Relaxed structures from a DFT study of RuCp2 adsorbed on bare Mo(110)

They can include metastable forms and reference structures, such as a clean host or a free molecule. Learned potentials proposed many of the starting structures, and made any amorphous part.

A slab (C10H10Mo64Ru), relaxed in r2SCAN+rVV10 with the first 32 atoms held:
85
Lattice="10.8912 0 0 -3.6304 10.2683 0 0 0 28" pbc="T T F"
Mo 0.908 1.284 5
Mo 3.63 1.284 5
Mo 6.353 1.284 5
Mo 9.076 1.284 5
Mo 0 3.851 5
Mo 2.723 3.851 5
Mo 5.446 3.851 5
Mo 8.168 3.851 5
Mo -0.908 6.418 5
Mo 1.815 6.418 5
Mo 4.538 6.418 5
Mo 7.261 6.418 5
Mo -1.815 8.985 5
Mo 0.908 8.985 5
Mo 3.63 8.985 5
Mo 6.353 8.985 5
Mo 0 0 7.223
Mo 2.723 0 7.223
Mo 5.446 0 7.223
Mo 8.168 0 7.223
Mo -0.908 2.567 7.223
Mo 1.815 2.567 7.223
Mo 4.538 2.567 7.223
Mo 7.261 2.567 7.223
Mo -1.815 5.134 7.223
Mo 0.908 5.134 7.223
Mo 3.63 5.134 7.223
Mo 6.353 5.134 7.223
Mo -2.723 7.701 7.223
Mo 0 7.701 7.223
Mo 2.723 7.701 7.223
Mo 5.446 7.701 7.223
Mo 9.078 1.311 9.432
Mo 2.714 3.844 9.434
Mo 8.177 3.857 9.434
Mo 1.813 6.39 9.432
Mo 0.912 8.966 9.44
Mo 6.349 9.004 9.44
Mo 0.911 1.284 9.453
Mo 3.642 1.272 9.451
Mo 6.361 1.283 9.463
Mo 0 3.851 9.459
Mo 5.446 3.851 9.477
Mo -0.911 6.416 9.453
Mo 4.53 6.418 9.463
Mo 7.249 6.429 9.451
Mo -1.815 8.985 9.452
Mo 3.63 8.985 9.487
Mo 0.017 0.015 11.578
Mo 8.25 0.022 11.633
Mo 4.482 2.547 11.567
Mo -0.902 2.575 11.573
Mo 1.825 2.56 11.583
Mo 0.902 5.126 11.573
Mo 9.067 5.141 11.583
Mo 6.409 5.154 11.566
Mo -2.726 7.718 11.569
Mo -0.017 7.686 11.578
Mo 2.642 7.679 11.633
Mo -0.904 10.251 11.569
Mo 5.449 0.012 11.714
Mo 7.292 2.537 11.711
Mo 3.599 5.165 11.711
Mo 5.443 7.689 11.714
Ru 3.631 8.986 13.425
C 5.595 1.677 13.47
C 5.296 6.025 13.469
H 4.644 2.248 13.662
H 6.245 5.452 13.661
C 6.845 2.302 13.956
C 4.045 5.402 13.955
C 5.583 0.301 14.081
H 6.98 3.377 14.055
H 3.909 4.328 14.058
C 5.31 7.4 14.08
H 6.256 7.858 14.348
H 1.007 10.11 14.35
C 7.495 1.399 14.818
C 3.396 6.306 14.817
C 6.731 0.224 14.972
C 4.162 7.479 14.972
H 8.402 1.625 15.363
H 2.489 6.082 15.363
H 4.13 8.082 15.87
H 3.133 9.892 15.871

A slab (C10H10Mo64Ru), relaxed in rev-vdW-DF2 with the first 32 atoms held:
85
Lattice="10.9054 0 0 -3.6351 10.2817 0 0 0 28.0364" pbc="T T F"
Mo 0.909 1.286 5.007
Mo 3.635 1.286 5.007
Mo 6.361 1.286 5.007
Mo 9.088 1.286 5.007
Mo 0 3.856 5.007
Mo 2.727 3.856 5.007
Mo 5.453 3.856 5.007
Mo 8.179 3.856 5.007
Mo -0.909 6.426 5.007
Mo 1.817 6.426 5.007
Mo 4.544 6.426 5.007
Mo 7.27 6.426 5.007
Mo -1.817 8.997 5.007
Mo 0.909 8.997 5.007
Mo 3.635 8.997 5.007
Mo 6.361 8.997 5.007
Mo 0 0 7.232
Mo 2.727 0 7.232
Mo 5.453 0 7.232
Mo 8.179 0 7.232
Mo -0.909 2.57 7.232
Mo 1.817 2.57 7.232
Mo 4.544 2.57 7.232
Mo 7.27 2.57 7.232
Mo -1.817 5.141 7.232
Mo 0.909 5.141 7.232
Mo 3.635 5.141 7.232
Mo 6.361 5.141 7.232
Mo -2.727 7.711 7.232
Mo 0 7.711 7.232
Mo 2.727 7.711 7.232
Mo 5.453 7.711 7.232
Mo 9.09 1.311 9.441
Mo 2.719 3.851 9.446
Mo 8.187 3.86 9.446
Mo 1.816 6.4 9.441
Mo 0.912 1.286 9.464
Mo 3.648 1.273 9.462
Mo 6.369 1.284 9.473
Mo 0 3.856 9.47
Mo 5.453 3.856 9.487
Mo -0.912 6.425 9.464
Mo 4.537 6.427 9.473
Mo 7.258 6.438 9.462
Mo -1.817 8.996 9.463
Mo 0.913 8.978 9.453
Mo 3.635 8.996 9.502
Mo 6.357 9.014 9.453
Mo 0.018 0.015 11.595
Mo 8.264 0.027 11.648
Mo -0.902 2.581 11.588
Mo 1.826 2.562 11.599
Mo 4.484 2.554 11.579
Mo 0.903 5.13 11.589
Mo 9.079 5.149 11.599
Mo 6.422 5.157 11.579
Mo -2.732 7.73 11.583
Mo -0.017 7.696 11.595
Mo 2.643 7.684 11.648
Mo -0.902 10.262 11.583
Mo 5.46 0.016 11.727
Mo 7.304 2.533 11.717
Mo 3.602 5.178 11.717
Mo 5.445 7.696 11.727
Ru 3.636 8.997 13.446
C 5.596 1.683 13.483
C 5.31 6.03 13.482
H 4.639 2.261 13.68
H 6.267 5.453 13.678
C 6.851 2.311 13.968
C 4.055 5.403 13.969
C 5.581 0.305 14.097
H 6.983 3.393 14.078
H 3.922 4.321 14.079
C 5.326 7.408 14.097
H 6.279 7.869 14.371
H 0.994 10.125 14.372
C 7.503 1.404 14.834
C 3.404 6.31 14.835
C 6.735 0.225 14.99
C 4.173 7.489 14.991
H 8.415 1.632 15.385
H 2.492 6.083 15.387
H 4.147 8.087 15.902
H 3.126 9.909 15.902

A slab (C10H10Mo64Ru), relaxed in vdW-DF2 with the first 32 atoms held:
85
Lattice="11.1831 0 0 -3.7277 10.5435 0 0 0 28.7504" pbc="T T F"
Mo 0.932 1.318 5.134
Mo 3.727 1.318 5.134
Mo 6.523 1.318 5.134
Mo 9.319 1.318 5.134
Mo 0 3.954 5.134
Mo 2.796 3.954 5.134
Mo 5.592 3.954 5.134
Mo 8.387 3.954 5.134
Mo -0.932 6.59 5.134
Mo 1.864 6.59 5.134
Mo 4.66 6.59 5.134
Mo 7.456 6.59 5.134
Mo -1.864 9.226 5.134
Mo 0.932 9.226 5.134
Mo 3.727 9.226 5.134
Mo 6.523 9.226 5.134
Mo 0 0 7.417
Mo 2.796 0 7.417
Mo 5.592 0 7.417
Mo 8.387 0 7.417
Mo -0.932 2.636 7.417
Mo 1.864 2.636 7.417
Mo 4.66 2.636 7.417
Mo 7.456 2.636 7.417
Mo -1.864 5.272 7.417
Mo 0.932 5.272 7.417
Mo 3.727 5.272 7.417
Mo 6.523 5.272 7.417
Mo -2.796 7.907 7.417
Mo 0 7.907 7.417
Mo 2.796 7.907 7.417
Mo 5.592 7.907 7.417
Mo 0.935 1.319 9.708
Mo 3.739 1.307 9.703
Mo 6.535 1.316 9.725
Mo 9.324 1.345 9.677
Mo 0 3.954 9.711
Mo 2.795 3.951 9.7
Mo 5.591 3.953 9.726
Mo 8.388 3.956 9.7
Mo -0.935 6.588 9.708
Mo 1.86 6.562 9.677
Mo 4.648 6.592 9.724
Mo 7.445 6.6 9.703
Mo -1.864 9.225 9.707
Mo 0.939 9.211 9.707
Mo 3.728 9.225 9.741
Mo 6.516 9.24 9.707
Mo 0.02 0.023 11.89
Mo 8.453 0.029 11.941
Mo -0.931 2.646 11.886
Mo 1.858 2.619 11.891
Mo 4.609 2.611 11.868
Mo -1.857 5.288 11.891
Mo 0.931 5.262 11.886
Mo 6.573 5.295 11.866
Mo -2.793 7.932 11.876
Mo -0.02 7.885 11.891
Mo 2.732 7.878 11.941
Mo -0.935 10.518 11.876
Mo 5.577 0.016 12.041
Mo 7.507 2.608 11.98
Mo 3.677 5.3 11.981
Mo 5.607 7.891 12.041
Ru 3.729 9.227 13.733
C 5.54 1.814 14.12
H 4.625 2.429 14.08
H 6.552 5.464 14.074
C 5.642 6.085 14.119
C 6.835 2.366 14.514
H 7.104 3.412 14.494
H 4.067 4.499 14.498
C 4.344 5.543 14.515
C 5.455 0.491 14.699
C 5.739 7.407 14.695
H 6.661 7.952 14.824
H 0.81 10.483 14.831
C 7.506 1.398 15.285
C 3.683 6.518 15.287
C 6.676 0.243 15.419
C 4.522 7.666 15.417
H 8.477 1.527 15.74
H 2.711 6.398 15.744
H 4.433 8.402 16.203
H 3.045 10.055 16.208
